Relaxed structures from a DFT study of the Σ9 (552)/(-1-12)[1-10] asymmetric tilt grain boundary in bcc W

They can include metastable forms and reference structures, such as a clean host or a free molecule. Learned potentials proposed many of the starting structures, and made any amorphous part.

One form of the boundary (W63), relaxed in r2SCAN:
63
Lattice="4.4816 0 0 0 8.2333 0.0029 -2.2408 -1.5628 27.8499" pbc="T T T"
W 1.12 3.356 0.21
W 3.361 1.83 0.645
W 1.12 0.3 1.072
W 3.361 7.014 1.515
W 1.12 5.485 1.95
W 3.361 3.959 2.374
W 1.12 2.443 2.778
W 3.361 0.911 3.236
W 1.12 7.597 3.689
W 3.361 6.129 4.08
W 1.12 4.568 4.531
W 3.361 3.034 4.992
W 1.12 1.572 5.227
W 3.361 0.018 5.906
W 1.12 6.745 6.412
W 3.361 5.115 6.482
W 1.12 3.822 7.393
W 1.12 1.038 7.626
W 3.361 0.121 8.729
W 3.361 2.898 8.691
W 3.361 5.678 8.891
W 1.12 4.72 10.04
W 1.12 7.443 10.04
W 1.12 1.979 10.06
W 3.361 1.051 11.329
W 3.361 3.789 11.339
W 3.361 6.54 11.354
W 1.12 0.137 12.632
W 1.12 2.881 12.616
W 1.12 5.621 12.643
W -1.12 -0.776 13.925
W -1.12 1.973 13.927
W -1.12 4.707 13.923
W 1.12 1.059 15.208
W 1.12 3.799 15.234
W 1.12 6.544 15.218
W -1.12 0.14 16.496
W -1.12 2.891 16.512
W -1.12 5.63 16.521
W 1.12 -0.763 17.81
W 1.12 1.96 17.81
W 1.12 4.702 17.79
W -1.12 1.002 18.959
W -1.12 6.56 19.122
W -1.12 3.782 19.159
W 1.12 5.643 20.225
W 1.12 2.858 20.458
W 1.12 -0.064 21.439
W -1.12 1.565 21.369
W -1.12 6.663 21.944
W 1.12 5.108 22.624
W -1.12 3.646 22.859
W 1.12 2.112 23.319
W -1.12 0.552 23.77
W 1.12 -0.917 24.162
W -1.12 5.77 24.615
W 1.12 4.238 25.072
W -1.12 2.722 25.477
W 1.12 1.196 25.9
W -1.12 -0.334 26.335
W 1.12 6.381 26.778
W -1.12 4.85 27.205
W 1.12 3.324 27.641

One form of the boundary (W128), relaxed in r2SCAN:
128
Lattice="8.9633 0 0 0 8.2333 0.0042 0 -3.5623 28.2306" pbc="T T T"
W 6.722 4.133 0.007
W -0.001 2.583 0.43
W 4.482 2.583 0.43
W 2.241 1.066 0.842
W 6.722 1.059 0.869
W 0.002 7.775 1.304
W 4.479 7.775 1.304
W 2.241 6.244 1.738
W 6.722 6.257 1.733
W 0 4.738 2.146
W 4.482 4.738 2.146
W 6.722 3.207 2.544
W 2.241 3.2 2.573
W 4.485 1.664 3.01
W 8.96 1.664 3.01
W 2.241 0.132 3.432
W 6.722 0.156 3.51
W 4.495 6.901 3.843
W 8.95 6.901 3.843
W 2.241 5.278 4.425
W 6.722 5.426 4.435
W 4.554 3.839 4.625
W 8.891 3.839 4.625
W 2.241 2.208 5.086
W 6.722 2.242 5.114
W 2.241 -0.735 5.931
W 4.572 0.841 5.897
W 8.872 0.841 5.897
W 4.543 6.129 6.361
W 8.902 6.129 6.361
W 0.841 3.46 6.985
W 3.64 3.46 6.985
W 6.722 0.009 7.445
W 6.722 5.468 7.623
W 2.241 1.174 7.674
W 6.722 2.761 7.651
W 2.241 5.605 7.789
W 0.025 -0.826 8.837
W 4.456 -0.826 8.837
W 4.573 1.824 8.953
W 8.872 1.824 8.953
W 4.554 4.696 9.049
W 8.891 4.696 9.049
W 2.241 3.659 10.1
W 6.722 0.938 10.228
W 6.722 6.492 10.199
W 2.241 0.953 10.302
W 6.722 3.688 10.267
W 2.241 6.487 10.282
W 4.499 0.05 11.523
W 8.946 0.05 11.523
W 0.005 2.798 11.538
W 4.477 2.798 11.538
W 4.483 5.554 11.546
W 8.962 5.554 11.546
W 2.241 -0.866 12.834
W 6.722 -0.858 12.821
W 2.241 1.883 12.822
W 6.722 1.88 12.829
W 2.241 4.62 12.801
W 6.722 4.633 12.825
W 0 -1.774 14.116
W 4.482 -1.774 14.116
W 4.487 0.971 14.121
W 8.958 0.971 14.121
W 0.005 3.715 14.111
W 4.476 3.715 14.111
W 2.241 0.052 15.408
W 6.722 0.065 15.432
W 2.241 2.805 15.404
W 6.722 2.802 15.41
W 2.241 5.544 15.411
W 6.722 5.551 15.398
W 0.001 -0.868 16.686
W 4.481 -0.868 16.686
W 4.486 1.888 16.694
W 8.958 1.888 16.694
W 0.017 4.636 16.709
W 4.465 4.636 16.709
W 6.722 3.732 17.93
W 2.241 -1.806 18.034
W 6.722 -1.802 17.95
W 2.241 0.998 17.966
W 2.241 3.747 18.005
W 6.722 1.026 18.132
W 0.073 -0.011 19.183
W 4.409 -0.011 19.183
W 0.091 2.862 19.279
W 4.391 2.862 19.279
W 4.507 5.511 19.395
W 8.938 5.511 19.395
W 6.722 -0.92 20.444
W 2.241 -0.783 20.61
W 2.241 1.924 20.581
W 6.722 3.512 20.559
W 2.241 4.676 20.787
W 5.323 1.225 21.247
W 8.122 1.225 21.247
W 0.061 -1.444 21.872
W 4.421 -1.444 21.872
W 6.722 -2.813 22.297
W 0.091 3.844 22.336
W 4.391 3.844 22.336
W 2.241 2.444 23.119
W 6.722 2.478 23.146
W 0.072 0.846 23.608
W 4.41 0.846 23.608
W 2.241 -0.741 23.798
W 6.722 -0.593 23.807
W 0.013 -2.216 24.389
W 4.468 -2.216 24.389
W 2.241 4.529 24.722
W 6.722 4.553 24.801
W 0.003 3.021 25.222
W 4.478 3.021 25.222
W 2.241 1.478 25.688
W 6.722 1.485 25.66
W 0 -0.052 26.087
W 4.481 -0.052 26.087
W 2.241 -1.571 26.5
W 6.722 -1.559 26.494
W 4.484 -3.089 26.928
W 8.961 -3.089 26.928
W 2.241 3.627 27.363
W 6.722 3.619 27.39
W 0.001 2.103 27.803
W 4.481 2.103 27.803
W 2.241 0.552 28.226

One form of the boundary (W64), relaxed in r2SCAN:
64
Lattice="4.4816 0 0 0 8.2333 0.0048 0 2.635 28.2414" pbc="T T T"
W 3.361 3.355 0.216
W 1.12 1.832 0.66
W 3.361 0.306 1.085
W 1.12 7.021 1.486
W 3.361 5.492 1.935
W 1.12 3.953 2.363
W 3.361 2.435 2.828
W 1.12 0.921 3.255
W 3.361 7.631 3.665
W 1.12 6.116 4.031
W 3.361 4.569 4.482
W 1.12 2.989 5.019
W 3.361 1.474 5.448
W 1.12 8.219 5.804
W 1.12 5.252 6.393
W 3.361 6.798 6.371
W 3.361 3.641 6.995
W 1.12 1.354 8.165
W 1.12 6.916 8.389
W 1.12 4 8.525
W 3.361 5.904 9.519
W 3.361 8.633 9.479
W 3.361 3.098 9.663
W 1.12 2.206 10.892
W 1.12 5.003 10.95
W 1.12 7.74 10.884
W 3.361 6.827 12.144
W 3.361 1.313 12.176
W 3.361 4.065 12.193
W 1.12 3.146 13.487
W 1.12 5.893 13.479
W 1.12 8.641 13.475
W 3.361 2.244 14.765
W 3.361 4.991 14.761
W 3.361 7.739 14.753
W 1.12 6.82 16.047
W 1.12 4.058 16.096
W 1.12 9.572 16.064
W 3.361 5.882 17.29
W 3.361 8.679 17.348
W 3.361 3.144 17.356
W 1.12 7.787 18.577
W 1.12 4.981 18.721
W 1.12 2.252 18.761
W 3.361 6.885 19.715
W 3.361 3.969 19.851
W 3.361 9.531 20.075
W 1.12 7.244 21.245
W 3.361 5.633 21.847
W 1.12 4.086 21.869
W 3.361 2.665 22.436
W 1.12 9.41 22.792
W 3.361 7.896 23.221
W 1.12 6.316 23.758
W 3.361 4.769 24.209
W 1.12 3.254 24.575
W 3.361 9.963 24.985
W 1.12 8.449 25.412
W 3.361 6.932 25.877
W 1.12 5.393 26.305
W 3.361 3.864 26.754
W 1.12 10.579 27.155
W 3.361 9.052 27.58
W 1.12 7.53 28.024

One form of the boundary (W66), relaxed in r2SCAN:
66
Lattice="4.4816 0 0 0 8.2333 -0.0004 0 -5.0047 29.1097" pbc="T T T"
W 0 0 0
W 2.241 6.714 0.441
W 0 5.187 0.871
W 2.241 3.662 1.273
W 0 2.136 1.72
W 2.241 0.597 2.152
W 0 7.314 2.605
W 2.241 5.803 3.039
W 0 4.276 3.45
W 2.241 2.761 3.822
W 0 1.213 4.269
W 2.241 -0.364 4.797
W 0 6.354 5.235
W 2.241 4.863 5.589
W 2.241 1.893 6.182
W 0 3.445 6.164
W 0 0.283 6.784
W 2.241 6.224 7.955
W 2.241 3.552 8.176
W 2.241 0.637 8.315
W 0 2.537 9.315
W 0 5.265 9.273
W 0 -0.271 9.45
W 2.241 -1.163 10.676
W 2.241 1.634 10.735
W 2.241 4.375 10.671
W 0 3.452 11.935
W 0 0.693 11.981
W 0 6.173 11.962
W 2.241 -0.224 13.27
W 2.241 2.531 13.264
W 2.241 5.269 13.261
W 0 -1.135 14.555
W 0 1.614 14.555
W 0 4.362 14.554
W 2.241 -2.042 15.849
W 2.241 0.696 15.846
W 2.241 3.451 15.84
W 0 -2.946 17.147
W 0 2.534 17.128
W 0 -0.225 17.174
W 2.241 -1.148 18.439
W 2.241 1.593 18.374
W 2.241 4.39 18.433
W 0 3.498 19.66
W 0 -2.038 19.837
W 0 0.69 19.794
W 2.241 2.591 20.794
W 2.241 -0.325 20.933
W 2.241 -2.996 21.155
W 0 2.944 22.325
W 0 -0.218 22.946
W 2.241 1.334 22.927
W 2.241 -1.636 23.52
W 0 -3.127 23.875
W 2.241 3.591 24.312
W 0 2.014 24.841
W 2.241 0.466 25.288
W 0 -1.049 25.66
W 2.241 -2.575 26.07
W 0 -4.087 26.505
W 2.241 2.63 26.958
W 0 1.091 27.39
W 2.241 -0.435 27.836
W 0 -1.96 28.239
W 2.241 -3.487 28.668

One form of the boundary (W118), relaxed in r2SCAN:
118
Lattice="8.9633 0 -0.0028 4.4816 8.2333 0.0044 -2.2346 -0.8292 26.0602" pbc="T T T"
W 7.84 7.474 0.238
W 12.328 7.477 0.237
W 5.605 5.942 0.693
W 10.081 5.953 0.664
W 3.364 4.433 1.069
W 7.84 4.432 1.065
W 5.603 2.902 1.493
W 10.083 2.886 1.468
W 3.358 1.354 1.924
W 7.848 1.356 1.919
W 5.601 8.077 2.386
W 10.084 8.053 2.377
W 7.832 6.572 2.831
W 12.335 6.572 2.83
W 10.084 5.069 3.247
W 5.602 4.993 3.382
W 3.307 3.526 3.562
W 7.897 3.526 3.559
W 5.605 1.881 3.988
W 1.12 2.031 4.015
W 3.37 0.512 4.647
W 7.834 0.517 4.654
W 10.083 7.116 5.04
W 5.602 7.277 4.954
W 3.29 5.687 5.37
W 7.914 5.68 5.37
W 4.254 3.13 5.941
W 6.934 3.132 5.942
W 10.091 3.943 6.124
W 1.122 1.297 6.488
W 5.601 0.864 6.703
W 5.599 5.392 6.738
W 7.835 7.41 7.675
W 12.328 7.412 7.677
W 3.246 1.851 7.933
W 7.957 1.852 7.93
W 3.293 4.679 7.942
W 7.909 4.679 7.938
W 10.082 6.492 9.004
W 5.601 3.65 9.072
W 10.083 3.71 9.121
W 1.119 0.902 9.226
W 5.6 0.949 9.248
W 5.601 6.46 9.162
W 3.353 0.036 10.433
W 7.848 0.036 10.433
W 3.353 5.552 10.447
W 7.85 5.551 10.446
W 3.359 2.806 10.484
W 7.842 2.806 10.482
W 5.601 4.625 11.721
W 10.082 4.632 11.718
W 10.083 7.362 11.717
W 1.119 1.875 11.75
W 5.601 1.887 11.756
W 5.601 7.362 11.752
W 3.363 0.963 13.044
W 7.84 0.963 13.044
W 3.356 3.711 13.03
W 7.846 3.711 13.03
W 3.363 6.46 13.016
W 7.839 6.46 13.016
W 1.12 0.061 14.343
W 5.601 0.06 14.308
W 1.12 2.79 14.342
W 5.601 2.798 14.339
W 5.601 5.535 14.304
W 10.083 5.548 14.31
W 3.353 1.871 15.614
W 7.85 1.871 15.613
W 3.36 4.616 15.578
W 7.843 4.616 15.576
W 3.354 7.386 15.627
W 7.849 7.387 15.627
W 5.602 6.473 16.812
W 10.083 6.521 16.834
W 5.601 0.963 16.898
W 1.119 3.713 16.939
W 5.601 3.773 16.988
W 1.12 0.93 17.056
W 3.293 2.744 18.122
W 7.909 2.744 18.118
W 3.245 5.571 18.13
W 7.956 5.571 18.127
W -1.126 0.01 18.383
W 3.367 0.012 18.385
W 5.603 2.03 19.322
W 5.601 6.558 19.357
W 10.08 6.126 19.572
W 1.111 3.479 19.936
W 4.268 4.29 20.118
W 6.948 4.292 20.119
W 3.288 1.742 20.69
W 7.912 1.735 20.69
W 1.12 0.306 21.02
W 5.6 0.146 21.106
W 3.368 6.905 21.406
W 7.832 6.91 21.413
W 10.082 5.392 22.045
W 5.597 5.542 22.072
W 3.305 3.896 22.501
W 7.895 3.897 22.498
W 5.601 2.429 22.678
W 1.118 2.353 22.813
W 3.37 0.851 23.229
W 7.831 0.851 23.227
W 5.601 -0.655 23.674
W 1.118 -0.63 23.683
W 3.354 6.066 24.141
W 7.845 6.068 24.136
W 1.119 4.536 24.592
W 5.599 4.521 24.567
W 3.362 2.99 24.995
W 7.838 2.99 24.991
W 1.121 1.469 25.396
W 5.597 1.48 25.367
W -1.125 -0.055 25.823
W 3.363 -0.051 25.822
